Relaxed structures from a DFT study of Al on Si's site at the threading edge (a-type) dislocation in SiC (P63mc)

They can include metastable forms and reference structures, such as a clean host or a free molecule. Learned potentials proposed many of the starting structures, and made any amorphous part.

The defect in the perfect supercell (AlC240Si239, charge -1), relaxed in r2SCAN:
480
Lattice="15.3883 -15.992 0 15.3883 15.992 0 0 0 10.0766" pbc="T T T"
C 13.849 -13.326 1.888
C 16.927 -13.326 1.888
C 12.31 -10.658 1.888
C 15.388 -10.66 1.886
C 18.467 -10.658 1.888
C 7.695 -7.996 1.887
C 10.772 -7.994 1.887
C 13.85 -7.995 1.887
C 16.927 -7.995 1.887
C 20.005 -7.994 1.887
C 6.156 -5.331 1.887
C 9.233 -5.33 1.887
C 12.311 -5.33 1.887
C 15.388 -5.33 1.887
C 18.466 -5.33 1.887
C 21.543 -5.33 1.887
C 24.62 -5.331 1.887
C 4.617 -2.666 1.886
C 7.695 -2.666 1.887
C 10.773 -2.665 1.887
C 13.85 -2.665 1.887
C 16.927 -2.665 1.887
C 20.004 -2.665 1.887
C 23.081 -2.666 1.887
C 26.159 -2.666 1.886
C 3.078 -0.001 1.888
C 6.159 -0.001 1.888
C 9.235 -0.001 1.887
C 12.312 0 1.887
C 15.388 0 1.887
C 18.465 0 1.887
C 21.542 -0.001 1.887
C 24.618 -0.001 1.888
C 27.698 -0.001 1.888
C 4.617 2.666 1.888
C 7.695 2.665 1.887
C 10.772 2.665 1.887
C 13.85 2.665 1.887
C 16.927 2.665 1.887
C 20.004 2.665 1.887
C 23.082 2.665 1.887
C 26.159 2.666 1.888
C 6.155 5.331 1.887
C 9.233 5.33 1.887
C 12.31 5.33 1.887
C 15.388 5.33 1.887
C 18.466 5.33 1.887
C 21.544 5.33 1.887
C 24.621 5.331 1.887
C 7.694 7.996 1.887
C 10.771 7.994 1.888
C 13.849 7.995 1.888
C 16.928 7.995 1.887
C 20.006 7.994 1.888
C 12.308 10.658 1.888
C 15.388 10.66 1.888
C 18.468 10.659 1.888
C 13.849 13.326 1.888
C 16.928 13.326 1.888
C 0 0 1.972
Si 15.388 -14.23 2.528
Si 13.85 -11.556 2.516
Si 16.926 -11.556 2.516
Si 9.234 -8.885 2.518
Si 12.311 -8.886 2.518
Si 15.388 -8.888 2.517
Si 18.465 -8.886 2.518
Si 21.543 -8.885 2.518
Si 7.694 -6.219 2.518
Si 10.771 -6.219 2.518
Si 13.85 -6.22 2.518
Si 16.927 -6.22 2.518
Si 20.005 -6.219 2.518
Si 23.083 -6.219 2.518
Si 6.152 -3.552 2.517
Si 9.232 -3.553 2.518
Si 12.31 -3.554 2.518
Si 15.388 -3.554 2.518
Si 18.466 -3.554 2.518
Si 21.545 -3.553 2.518
Si 24.624 -3.552 2.517
Si 1.526 -0.882 2.528
Si 4.611 -0.887 2.516
Si 7.693 -0.888 2.518
Si 10.771 -0.889 2.518
Si 13.849 -0.889 2.518
Si 16.927 -0.889 2.518
Si 20.005 -0.889 2.518
Si 23.084 -0.888 2.518
Si 26.165 -0.887 2.516
Si 29.25 -0.882 2.528
Si 3.072 1.774 2.517
Si 6.152 1.776 2.518
Si 9.232 1.776 2.518
Si 12.31 1.777 2.518
Si 15.388 1.777 2.518
Si 18.466 1.777 2.518
Si 21.545 1.776 2.518
Si 24.624 1.776 2.518
Si 27.704 1.774 2.517
Si 4.614 4.44 2.518
Si 7.693 4.441 2.518
Si 10.771 4.442 2.518
Si 13.849 4.443 2.518
Si 16.927 4.443 2.518
Si 20.006 4.442 2.518
Si 23.084 4.441 2.518
Si 26.163 4.44 2.518
Si 9.232 7.107 2.518
Si 12.311 7.108 2.518
Si 15.388 7.109 2.518
Si 18.466 7.108 2.518
Si 21.544 7.107 2.518
Si 10.772 9.773 2.518
Si 13.85 9.775 2.518
Si 16.927 9.775 2.518
Si 20.004 9.774 2.518
Si 12.315 12.441 2.516
Si 15.388 12.444 2.517
Si 18.462 12.441 2.516
C 15.388 -14.205 4.427
C 13.849 -11.546 4.411
C 16.928 -11.546 4.411
C 9.234 -8.884 4.413
C 12.31 -8.882 4.413
C 15.388 -8.883 4.412
C 18.466 -8.882 4.413
C 21.543 -8.884 4.413
C 7.695 -6.22 4.413
C 10.772 -6.218 4.413
C 13.85 -6.218 4.413
C 16.927 -6.218 4.413
C 20.005 -6.218 4.413
C 23.081 -6.22 4.413
C 6.157 -3.555 4.412
C 9.234 -3.554 4.413
C 12.311 -3.553 4.413
C 15.388 -3.553 4.413
C 18.465 -3.553 4.413
C 21.543 -3.554 4.413
C 24.619 -3.555 4.412
C 1.547 -0.894 4.428
C 4.62 -0.89 4.411
C 7.697 -0.889 4.413
C 10.773 -0.888 4.413
C 13.85 -0.888 4.413
C 16.927 -0.888 4.413
C 20.004 -0.889 4.413
C 23.08 -0.889 4.413
C 26.156 -0.89 4.411
C 29.229 -0.894 4.427
C 3.077 1.776 4.414
C 6.156 1.777 4.413
C 9.234 1.777 4.413
C 12.311 1.777 4.413
C 15.388 1.777 4.413
C 18.466 1.777 4.413
C 21.543 1.777 4.413
C 24.621 1.777 4.413
C 27.699 1.776 4.414
C 4.616 4.442 4.413
C 7.694 4.442 4.413
C 10.772 4.442 4.413
C 13.85 4.442 4.413
C 16.927 4.442 4.413
C 20.005 4.442 4.413
C 23.083 4.442 4.413
C 26.16 4.442 4.413
C 9.232 7.106 4.413
C 12.31 7.107 4.413
C 15.388 7.107 4.413
C 18.466 7.107 4.413
C 21.545 7.107 4.413
C 10.77 9.771 4.413
C 13.849 9.772 4.413
C 16.928 9.772 4.413
C 20.007 9.771 4.413
C 12.307 12.435 4.411
C 15.388 12.438 4.414
C 18.469 12.435 4.411
Si 13.852 -13.325 5.041
Si 16.925 -13.325 5.041
Si 12.313 -10.662 5.036
Si 15.388 -10.663 5.036
Si 18.464 -10.662 5.037
Si 7.695 -7.996 5.037
Si 10.773 -7.996 5.037
Si 13.85 -7.997 5.036
Si 16.927 -7.997 5.036
Si 20.004 -7.996 5.037
Si 6.155 -5.33 5.037
Si 9.233 -5.331 5.036
Si 12.311 -5.331 5.036
Si 15.388 -5.331 5.036
Si 18.466 -5.331 5.036
Si 21.544 -5.331 5.037
Si 24.621 -5.33 5.037
Si 4.615 -2.665 5.036
Si 7.693 -2.665 5.037
Si 10.772 -2.666 5.036
Si 13.85 -2.666 5.036
Si 16.927 -2.666 5.036
Si 20.005 -2.666 5.037
Si 23.083 -2.665 5.037
Si 26.161 -2.665 5.036
Si 0 0 5.046
Si 3.078 -0.003 5.041
Si 6.154 -0.001 5.037
Si 9.232 -0.001 5.037
Si 12.31 0 5.037
Si 15.388 0 5.037
Si 18.466 0 5.037
Si 21.544 -0.001 5.037
Si 24.623 -0.001 5.037
Si 27.698 -0.003 5.041
Si 4.612 2.663 5.038
Si 7.692 2.664 5.037
Si 10.771 2.665 5.037
Si 13.849 2.666 5.037
Si 16.928 2.666 5.037
Si 20.006 2.665 5.037
Si 23.085 2.664 5.037
Si 26.165 2.663 5.038
Si 6.153 5.329 5.037
Si 9.231 5.33 5.037
Si 12.31 5.331 5.037
Si 15.388 5.332 5.037
Si 18.467 5.331 5.037
Si 21.545 5.33 5.037
Si 24.624 5.329 5.037
Si 7.693 7.996 5.037
Si 10.771 7.996 5.037
Si 13.849 7.998 5.037
Si 16.927 7.998 5.037
Si 20.006 7.996 5.037
Si 12.31 10.663 5.037
Si 15.388 10.666 5.038
Si 18.467 10.663 5.037
Si 13.847 13.327 5.041
Si 16.93 13.327 5.041
C 13.847 -13.319 6.922
C 16.93 -13.319 6.922
C 12.309 -10.658 6.925
C 15.388 -10.659 6.925
C 18.468 -10.658 6.925
C 7.695 -7.996 6.925
C 10.771 -7.994 6.925
C 13.849 -7.994 6.925
C 16.927 -7.994 6.925
C 20.005 -7.994 6.925
C 6.156 -5.332 6.925
C 9.233 -5.33 6.925
C 12.311 -5.33 6.925
C 15.388 -5.33 6.925
C 18.466 -5.33 6.925
C 21.543 -5.33 6.925
C 24.62 -5.332 6.925
C 4.619 -2.667 6.925
C 7.696 -2.666 6.925
C 10.773 -2.665 6.925
C 13.85 -2.665 6.925
C 16.927 -2.665 6.925
C 20.004 -2.665 6.925
C 23.081 -2.666 6.925
C 26.158 -2.667 6.925
C 0 0 6.938
C 3.086 -0.001 6.922
C 6.159 0 6.925
C 9.235 0 6.925
C 12.312 0 6.925
C 15.388 0 6.925
C 18.465 0 6.925
C 21.541 0 6.925
C 24.618 0 6.925
C 27.691 -0.001 6.922
C 4.618 2.666 6.927
C 7.695 2.665 6.926
C 10.772 2.665 6.926
C 13.85 2.665 6.925
C 16.927 2.665 6.925
C 20.004 2.665 6.926
C 23.082 2.665 6.926
C 26.159 2.666 6.927
C 6.156 5.331 6.926
C 9.233 5.33 6.925
C 12.311 5.33 6.926
C 15.388 5.33 6.926
C 18.466 5.33 6.926
C 21.544 5.33 6.925
C 24.621 5.331 6.926
C 7.694 7.996 6.926
C 10.771 7.994 6.925
C 13.849 7.995 6.926
C 16.928 7.995 6.926
C 20.006 7.994 6.925
C 12.309 10.658 6.925
C 15.388 10.66 6.927
C 18.468 10.658 6.925
C 13.845 13.32 6.922
C 16.932 13.32 6.922
Si 12.313 -12.438 7.561
Si 15.388 -12.442 7.558
Si 18.464 -12.438 7.561
Si 10.773 -9.772 7.557
Si 13.85 -9.774 7.557
Si 16.927 -9.774 7.557
Si 20.004 -9.772 7.557
Si 9.233 -7.107 7.556
Si 12.311 -7.108 7.556
Si 15.388 -7.108 7.556
Si 18.466 -7.108 7.556
Si 21.544 -7.107 7.556
Si 4.615 -4.441 7.557
Si 7.694 -4.442 7.556
Si 10.772 -4.442 7.556
Si 13.85 -4.443 7.556
Si 16.927 -4.443 7.556
Si 20.005 -4.442 7.556
Si 23.083 -4.442 7.556
Si 26.161 -4.441 7.557
Si 3.074 -1.775 7.558
Si 6.154 -1.777 7.557
Si 9.232 -1.777 7.556
Si 12.31 -1.777 7.556
Si 15.388 -1.777 7.556
Si 18.466 -1.777 7.556
Si 21.544 -1.777 7.556
Si 24.623 -1.777 7.557
Si 27.702 -1.775 7.558
Si 1.549 0.894 7.569
Si 4.616 0.886 7.561
Si 7.694 0.887 7.557
Si 10.772 0.888 7.556
Si 13.85 0.888 7.556
Si 16.927 0.888 7.556
Si 20.005 0.888 7.556
Si 23.083 0.887 7.557
Si 26.161 0.886 7.561
Si 29.228 0.894 7.569
Si 6.153 3.553 7.558
Si 9.232 3.553 7.557
Si 12.31 3.554 7.556
Si 15.388 3.554 7.556
Si 18.466 3.554 7.556
Si 21.545 3.553 7.557
Si 24.624 3.553 7.558
Si 7.693 6.219 7.557
Si 10.771 6.219 7.557
Si 13.849 6.22 7.557
Si 16.928 6.22 7.557
Si 20.006 6.219 7.557
Si 23.084 6.219 7.557
Si 9.233 8.885 7.556
Si 12.31 8.885 7.557
Si 15.388 8.887 7.558
Si 18.467 8.885 7.557
Si 21.544 8.885 7.556
Si 13.848 11.551 7.561
Si 16.929 11.551 7.561
Si 15.388 14.204 7.569
C 1.617 0.933 9.422
C 29.16 0.933 9.422
C 15.388 14.125 9.422
C 12.3 -12.419 9.454
C 15.388 -12.438 9.451
C 18.476 -12.419 9.454
C 10.768 -9.766 9.451
C 13.849 -9.77 9.451
C 16.928 -9.77 9.451
C 20.009 -9.766 9.451
C 9.232 -7.105 9.451
C 12.31 -7.106 9.451
C 15.388 -7.106 9.451
C 18.466 -7.106 9.451
C 21.545 -7.105 9.451
C 4.618 -4.444 9.451
C 7.695 -4.442 9.451
C 10.772 -4.442 9.451
C 13.85 -4.442 9.451
C 16.927 -4.442 9.451
C 20.004 -4.442 9.451
C 23.082 -4.442 9.451
C 26.158 -4.444 9.451
C 3.078 -1.777 9.451
C 6.158 -1.778 9.451
C 9.235 -1.777 9.451
C 12.311 -1.777 9.451
C 15.388 -1.777 9.451
C 18.465 -1.777 9.451
C 21.542 -1.777 9.451
C 24.619 -1.778 9.451
C 27.699 -1.777 9.451
C 4.638 0.888 9.454
C 7.703 0.888 9.451
C 10.775 0.888 9.451
C 13.85 0.888 9.451
C 16.926 0.888 9.451
C 20.002 0.888 9.451
C 23.074 0.888 9.451
C 26.139 0.888 9.454
C 6.159 3.556 9.452
C 9.235 3.553 9.451
C 12.311 3.553 9.451
C 15.388 3.553 9.451
C 18.465 3.553 9.451
C 21.542 3.553 9.451
C 24.617 3.556 9.452
C 7.695 6.22 9.451
C 10.771 6.216 9.451
C 13.849 6.217 9.451
C 16.927 6.217 9.451
C 20.006 6.216 9.451
C 23.081 6.22 9.451
C 9.232 8.884 9.451
C 12.307 8.877 9.451
C 15.388 8.879 9.452
C 18.47 8.877 9.451
C 21.544 8.884 9.451
C 13.838 11.531 9.454
C 16.938 11.531 9.454
Si 13.839 -13.334 10.067
Si 16.938 -13.334 10.067
Si 12.307 -10.657 10.075
Si 15.388 -10.668 10.073
Si 18.47 -10.657 10.075
Si 7.694 -7.996 10.075
Si 10.77 -7.994 10.075
Si 13.85 -7.998 10.074
Si 16.927 -7.998 10.074
Si 20.006 -7.994 10.075
Si 6.154 -5.33 10.074
Si 9.232 -5.33 10.075
Si 12.31 -5.331 10.075
Si 15.388 -5.331 10.075
Si 18.466 -5.331 10.075
Si 21.545 -5.33 10.075
Si 24.623 -5.33 10.075
Si 4.611 -2.662 10.073
Si 7.692 -2.665 10.075
Si 10.771 -2.665 10.075
Si 13.849 -2.666 10.075
Si 16.927 -2.666 10.075
Si 20.005 -2.665 10.075
Si 23.084 -2.665 10.075
Si 26.166 -2.662 10.073
Al 0 0 10.067
Si 3.077 0.013 10.067
Si 6.161 0.001 10.075
Si 9.235 0 10.075
Si 12.311 0 10.075
Si 15.388 0 10.075
Si 18.465 0 10.075
Si 21.541 0 10.075
Si 24.616 0.001 10.075
Si 27.7 0.013 10.067
Si 4.616 2.665 10.074
Si 7.694 2.665 10.075
Si 10.772 2.665 10.075
Si 13.85 2.665 10.075
Si 16.927 2.665 10.075
Si 20.005 2.665 10.075
Si 23.082 2.665 10.075
Si 26.16 2.665 10.074
Si 6.155 5.331 10.075
Si 9.232 5.33 10.075
Si 12.31 5.33 10.075
Si 15.388 5.331 10.075
Si 18.466 5.33 10.075
Si 21.544 5.33 10.075
Si 24.621 5.331 10.075
Si 7.695 7.996 10.075
Si 10.771 7.994 10.075
Si 13.849 7.996 10.075
Si 16.928 7.996 10.075
Si 20.006 7.994 10.075
Si 12.309 10.655 10.075
Si 15.388 10.661 10.074
Si 18.468 10.655 10.075
Si 13.861 13.321 10.067
Si 16.915 13.321 10.067

The defect in the perfect supercell (AlC240Si239, net moment 1 μB), relaxed in r2SCAN:
480
Lattice="15.3883 -15.992 0 15.3883 15.992 0 0 0 10.0766" pbc="T T T"
Si 16.927 -13.338 0.011
Si 0.009 0.009 0.012
Si 3.069 0.009 0.012
Si 24.62 5.33 -0.001
Si 16.927 7.999 -0.001
Si 20.005 7.998 -0.001
Si 12.31 10.663 -0.001
Si 15.389 10.665 -0.001
Si 18.466 10.665 -0.001
C 13.848 -13.328 1.887
C 16.927 -13.317 1.902
C 12.309 -10.662 1.888
C 15.386 -10.66 1.885
C 18.468 -10.66 1.885
C 7.694 -7.996 1.887
C 10.771 -7.997 1.887
C 13.848 -7.996 1.887
C 16.927 -7.996 1.886
C 20.006 -7.996 1.887
C 6.157 -5.332 1.887
C 9.234 -5.331 1.887
C 12.311 -5.331 1.887
C 15.388 -5.331 1.887
C 18.466 -5.331 1.887
C 21.544 -5.331 1.887
C 24.62 -5.331 1.887
C 4.62 -2.668 1.885
C 7.697 -2.666 1.886
C 10.774 -2.666 1.887
C 13.851 -2.666 1.887
C 16.927 -2.666 1.887
C 20.004 -2.666 1.887
C 23.081 -2.666 1.887
C 26.158 -2.666 1.887
C 3.088 -0.005 1.902
C 6.162 -0.001 1.885
C 9.237 0 1.887
C 12.313 0 1.887
C 15.389 0 1.887
C 18.465 0 1.887
C 21.541 0 1.887
C 24.617 0 1.887
C 27.693 0 1.885
C 30.766 -0.005 1.902
C 4.618 2.664 1.887
C 7.697 2.665 1.887
C 10.774 2.665 1.887
C 13.851 2.666 1.887
C 16.927 2.666 1.887
C 20.004 2.666 1.887
C 23.081 2.665 1.887
C 26.158 2.665 1.888
C 6.157 5.33 1.887
C 9.235 5.33 1.887
C 12.312 5.331 1.887
C 15.389 5.332 1.887
C 18.466 5.332 1.887
C 21.543 5.331 1.887
C 24.62 5.33 1.888
C 7.695 7.995 1.887
C 10.772 7.996 1.887
C 13.85 7.997 1.887
C 16.927 7.997 1.888
C 20.005 7.997 1.887
C 12.309 10.66 1.887
C 15.388 10.663 1.888
C 18.466 10.663 1.888
C 13.847 13.324 1.885
C 16.927 13.329 1.887
Si 15.389 -14.216 2.527
Si 13.85 -11.552 2.519
Si 16.927 -11.544 2.521
Si 9.233 -8.885 2.518
Si 12.31 -8.886 2.518
Si 15.387 -8.885 2.518
Si 18.467 -8.885 2.518
Si 21.544 -8.886 2.518
Si 7.695 -6.219 2.518
Si 10.772 -6.22 2.518
Si 13.85 -6.219 2.518
Si 16.927 -6.22 2.518
Si 20.005 -6.219 2.518
Si 23.082 -6.22 2.518
Si 6.157 -3.553 2.518
Si 9.234 -3.554 2.518
Si 12.312 -3.554 2.518
Si 15.389 -3.554 2.518
Si 18.466 -3.554 2.518
Si 21.543 -3.554 2.518
Si 24.62 -3.554 2.518
Si 1.539 -0.884 2.528
Si 4.624 -0.89 2.522
Si 7.697 -0.888 2.518
Si 10.774 -0.888 2.518
Si 13.851 -0.888 2.518
Si 16.927 -0.889 2.518
Si 20.004 -0.888 2.518
Si 23.08 -0.888 2.518
Si 26.157 -0.887 2.518
Si 29.231 -0.89 2.522
Si 3.077 1.776 2.526
Si 6.156 1.776 2.518
Si 9.235 1.777 2.518
Si 12.312 1.777 2.518
Si 15.389 1.777 2.518
Si 18.466 1.777 2.518
Si 21.542 1.777 2.518
Si 24.62 1.777 2.519
Si 27.699 1.776 2.519
Si 4.616 4.44 2.518
Si 7.695 4.441 2.518
Si 10.773 4.442 2.518
Si 13.85 4.443 2.518
Si 16.927 4.443 2.518
Si 20.004 4.443 2.518
Si 23.081 4.442 2.519
Si 26.159 4.441 2.519
Si 9.233 7.107 2.518
Si 12.311 7.108 2.518
Si 15.389 7.109 2.518
Si 18.466 7.109 2.518
Si 21.543 7.108 2.518
Si 10.771 9.773 2.518
Si 13.85 9.775 2.519
Si 16.927 9.776 2.519
Si 20.005 9.775 2.519
Si 12.31 12.439 2.518
Si 15.388 12.443 2.519
Si 18.466 12.443 2.519
C 15.387 -14.215 4.417
C 13.849 -11.55 4.413
C 16.927 -11.535 4.404
C 9.233 -8.886 4.413
C 12.31 -8.885 4.413
C 15.387 -8.881 4.412
C 18.468 -8.881 4.412
C 21.545 -8.885 4.413
C 7.696 -6.221 4.413
C 10.773 -6.22 4.413
C 13.85 -6.219 4.412
C 16.927 -6.219 4.412
C 20.005 -6.219 4.412
C 23.082 -6.22 4.413
C 6.16 -3.557 4.412
C 9.236 -3.555 4.412
C 12.313 -3.555 4.412
C 15.389 -3.555 4.412
C 18.466 -3.555 4.412
C 21.542 -3.555 4.412
C 24.618 -3.555 4.412
C 1.539 -0.887 4.418
C 4.631 -0.895 4.404
C 7.702 -0.89 4.412
C 10.776 -0.889 4.412
C 13.852 -0.889 4.412
C 16.927 -0.889 4.412
C 20.003 -0.889 4.412
C 23.078 -0.889 4.412
C 26.153 -0.89 4.412
C 29.223 -0.895 4.404
C 3.079 1.777 4.417
C 6.158 1.776 4.413
C 9.236 1.776 4.413
C 12.313 1.776 4.413
C 15.389 1.776 4.413
C 18.465 1.776 4.413
C 21.542 1.776 4.413
C 24.619 1.776 4.413
C 27.696 1.776 4.413
C 4.618 4.442 4.413
C 7.696 4.441 4.413
C 10.774 4.442 4.413
C 13.851 4.442 4.413
C 16.927 4.442 4.413
C 20.004 4.442 4.413
C 23.081 4.442 4.413
C 26.159 4.441 4.413
C 9.234 7.107 4.413
C 12.311 7.107 4.413
C 15.389 7.108 4.413
C 18.466 7.108 4.413
C 21.543 7.107 4.413
C 10.77 9.771 4.413
C 13.849 9.773 4.413
C 16.927 9.774 4.413
C 20.005 9.773 4.413
C 12.306 12.435 4.412
C 15.387 12.439 4.414
C 18.467 12.439 4.413
Si 13.852 -13.331 5.042
Si 16.927 -13.319 5.046
Si 12.311 -10.664 5.038
Si 15.388 -10.662 5.039
Si 18.467 -10.662 5.039
Si 7.694 -7.997 5.037
Si 10.771 -7.998 5.037
Si 13.848 -7.997 5.037
Si 16.927 -7.998 5.037
Si 20.007 -7.997 5.037
Si 6.157 -5.332 5.037
Si 9.234 -5.332 5.037
Si 12.31 -5.332 5.037
Si 15.388 -5.332 5.037
Si 18.466 -5.332 5.037
Si 21.544 -5.332 5.037
Si 24.621 -5.332 5.037
Si 4.62 -2.666 5.039
Si 7.697 -2.666 5.036
Si 10.774 -2.666 5.037
Si 13.85 -2.666 5.037
Si 16.927 -2.666 5.037
Si 20.004 -2.666 5.037
Si 23.081 -2.666 5.037
Si 26.158 -2.666 5.037
Si 3.09 -0.008 5.048
Si 6.16 -0.004 5.039
Si 9.237 -0.001 5.037
Si 12.313 -0.001 5.037
Si 15.389 -0.001 5.037
Si 18.465 -0.001 5.037
Si 21.541 -0.001 5.037
Si 24.618 -0.001 5.037
Si 27.695 -0.004 5.039
Si 30.765 -0.008 5.048
Si 4.615 2.661 5.041
Si 7.695 2.663 5.037
Si 10.773 2.665 5.037
Si 13.851 2.665 5.037
Si 16.927 2.665 5.037
Si 20.004 2.665 5.037
Si 23.081 2.665 5.037
Si 26.16 2.663 5.038
Si 6.156 5.328 5.038
Si 9.234 5.329 5.037
Si 12.312 5.331 5.037
Si 15.389 5.331 5.037
Si 18.466 5.331 5.037
Si 21.543 5.331 5.037
Si 24.621 5.329 5.037
Si 7.695 7.994 5.037
Si 10.772 7.995 5.037
Si 13.85 7.997 5.037
Si 16.927 7.998 5.037
Si 20.005 7.997 5.037
Si 12.31 10.66 5.037
Si 15.388 10.664 5.037
Si 18.466 10.664 5.037
Si 13.846 13.326 5.039
Si 16.927 13.332 5.041
C 13.846 -13.327 6.927
C 16.927 -13.237 6.896
C 12.308 -10.661 6.926
C 15.379 -10.646 6.926
C 18.475 -10.646 6.926
C 7.695 -7.998 6.926
C 10.771 -7.997 6.926
C 13.847 -7.992 6.925
C 16.927 -7.993 6.925
C 20.008 -7.992 6.925
C 6.159 -5.335 6.925
C 9.235 -5.332 6.925
C 12.311 -5.33 6.925
C 15.389 -5.33 6.925
C 18.466 -5.33 6.925
C 21.544 -5.33 6.925
C 24.62 -5.332 6.925
C 4.628 -2.679 6.926
C 7.7 -2.668 6.925
C 10.775 -2.666 6.925
C 13.851 -2.666 6.925
C 16.927 -2.666 6.925
C 20.003 -2.666 6.925
C 23.079 -2.666 6.925
C 26.154 -2.667 6.925
C 3.153 -0.038 6.898
C 6.179 0 6.926
C 9.244 0 6.925
C 12.316 0 6.925
C 15.39 0 6.925
C 18.465 0 6.925
C 21.539 0 6.925
C 24.611 0 6.925
C 27.675 0 6.926
C 30.701 -0.038 6.898
C 4.62 2.665 6.927
C 7.699 2.666 6.926
C 10.775 2.666 6.925
C 13.851 2.666 6.925
C 16.927 2.666 6.925
C 20.003 2.666 6.926
C 23.079 2.666 6.926
C 26.156 2.666 6.926
C 6.159 5.331 6.926
C 9.235 5.33 6.925
C 12.312 5.331 6.925
C 15.389 5.331 6.925
C 18.465 5.331 6.926
C 21.542 5.331 6.926
C 24.619 5.33 6.926
C 7.695 7.996 6.926
C 10.771 7.994 6.925
C 13.85 7.996 6.926
C 16.927 7.997 6.925
C 20.005 7.996 6.926
C 12.307 10.657 6.925
C 15.388 10.662 6.926
C 18.467 10.662 6.926
C 13.839 13.313 6.926
C 16.927 13.33 6.927
Si 12.311 -12.443 7.558
Si 15.395 -12.437 7.553
Si 18.46 -12.437 7.553
Si 10.77 -9.775 7.557
Si 13.845 -9.77 7.558
Si 16.927 -9.774 7.556
Si 20.01 -9.77 7.558
Si 9.233 -7.109 7.557
Si 12.309 -7.107 7.557
Si 15.387 -7.108 7.557
Si 18.467 -7.108 7.557
Si 21.546 -7.107 7.557
Si 4.62 -4.446 7.557
Si 7.695 -4.443 7.556
Si 10.772 -4.442 7.557
Si 13.85 -4.443 7.557
Si 16.927 -4.443 7.557
Si 20.005 -4.443 7.557
Si 23.082 -4.442 7.557
Si 26.159 -4.443 7.556
Si 3.089 -1.771 7.552
Si 6.16 -1.778 7.555
Si 9.236 -1.777 7.556
Si 12.313 -1.777 7.556
Si 15.389 -1.777 7.556
Si 18.465 -1.777 7.557
Si 21.542 -1.777 7.557
Si 24.618 -1.777 7.556
Si 27.695 -1.778 7.556
Al 1.539 0.881 7.565
Si 4.622 0.872 7.551
Si 7.704 0.887 7.556
Si 10.777 0.888 7.556
Si 13.852 0.889 7.556
Si 16.927 0.889 7.557
Si 20.003 0.889 7.557
Si 23.077 0.888 7.557
Si 26.151 0.887 7.557
Si 29.233 0.872 7.551
Si 6.155 3.549 7.557
Si 9.235 3.553 7.557
Si 12.312 3.554 7.557
Si 15.389 3.554 7.557
Si 18.465 3.554 7.557
Si 21.542 3.554 7.557
Si 24.619 3.553 7.557
Si 7.696 6.217 7.557
Si 10.773 6.218 7.557
Si 13.851 6.22 7.557
Si 16.927 6.22 7.557
Si 20.004 6.22 7.557
Si 23.082 6.218 7.557
Si 9.234 8.883 7.557
Si 12.31 8.882 7.557
Si 15.389 8.886 7.557
Si 18.466 8.886 7.557
Si 21.544 8.882 7.557
Si 13.846 11.546 7.557
Si 16.927 11.555 7.557
Si 15.377 14.221 7.552
C 12.308 -12.439 9.452
C 15.389 -12.439 9.452
C 18.466 -12.439 9.452
C 10.77 -9.773 9.451
C 13.847 -9.772 9.451
C 16.927 -9.773 9.451
C 20.007 -9.772 9.451
C 9.233 -7.108 9.451
C 12.31 -7.107 9.451
C 15.388 -7.108 9.451
C 18.466 -7.108 9.451
C 21.545 -7.107 9.451
C 4.618 -4.443 9.451
C 7.696 -4.442 9.451
C 10.773 -4.442 9.451
C 13.85 -4.442 9.451
C 16.927 -4.443 9.451
C 20.005 -4.442 9.451
C 23.082 -4.442 9.451
C 26.159 -4.442 9.451
C 3.08 -1.775 9.451
C 6.159 -1.777 9.45
C 9.236 -1.777 9.451
C 12.312 -1.777 9.451
C 15.389 -1.777 9.451
C 18.465 -1.777 9.451
C 21.542 -1.777 9.451
C 24.619 -1.777 9.451
C 27.696 -1.777 9.45
C 1.539 0.887 9.538
C 4.619 0.886 9.451
C 7.7 0.889 9.451
C 10.775 0.889 9.451
C 13.851 0.889 9.451
C 16.927 0.889 9.451
C 20.003 0.889 9.451
C 23.079 0.889 9.451
C 26.155 0.889 9.451
C 29.235 0.886 9.451
C 6.158 3.553 9.451
C 9.236 3.554 9.451
C 12.313 3.555 9.451
C 15.389 3.555 9.451
C 18.465 3.555 9.451
C 21.542 3.555 9.451
C 24.619 3.554 9.451
C 7.696 6.219 9.451
C 10.773 6.219 9.451
C 13.85 6.22 9.451
C 16.927 6.221 9.451
C 20.004 6.22 9.451
C 23.081 6.219 9.451
C 9.233 8.884 9.451
C 12.311 8.884 9.451
C 15.389 8.886 9.451
C 18.466 8.886 9.451
C 21.544 8.884 9.451
C 13.848 11.549 9.451
C 16.927 11.551 9.451
C 15.386 14.217 9.451
Si 13.851 -13.329 10.073
Si 12.31 -10.663 10.075
Si 15.388 -10.665 10.073
Si 18.467 -10.665 10.073
Si 7.694 -7.996 10.075
Si 10.771 -7.997 10.075
Si 13.849 -7.997 10.075
Si 16.927 -7.998 10.074
Si 20.006 -7.997 10.075
Si 6.156 -5.329 10.075
Si 9.233 -5.33 10.075
Si 12.311 -5.331 10.075
Si 15.389 -5.331 10.075
Si 18.466 -5.331 10.075
Si 21.544 -5.33 10.075
Si 24.621 -5.33 10.075
Si 4.616 -2.661 10.074
Si 7.695 -2.664 10.075
Si 10.773 -2.665 10.075
Si 13.85 -2.665 10.075
Si 16.927 -2.665 10.075
Si 20.004 -2.665 10.075
Si 23.081 -2.665 10.075
Si 26.16 -2.664 10.075
Si 6.155 0.002 10.073
Si 9.235 0.001 10.075
Si 12.313 0.001 10.075
Si 15.389 0.001 10.075
Si 18.465 0.001 10.075
Si 21.542 0.001 10.075
Si 24.619 0.001 10.075
Si 27.699 0.002 10.074
Si 4.615 2.662 10.072
Si 7.696 2.665 10.075
Si 10.774 2.666 10.075
Si 13.851 2.666 10.075
Si 16.927 2.666 10.075
Si 20.004 2.666 10.075
Si 23.081 2.666 10.075
Si 26.159 2.665 10.075
Si 6.156 5.329 10.075
Si 9.234 5.33 10.075
Si 12.312 5.332 10.075
Si 15.389 5.332 10.075
Si 18.466 5.332 10.075
Si 21.543 5.332 10.075
Si 7.695 7.995 10.075
Si 10.772 7.996 10.075
Si 13.85 7.998 10.075
Si 13.851 13.331 10.074
Si 16.927 13.335 10.074
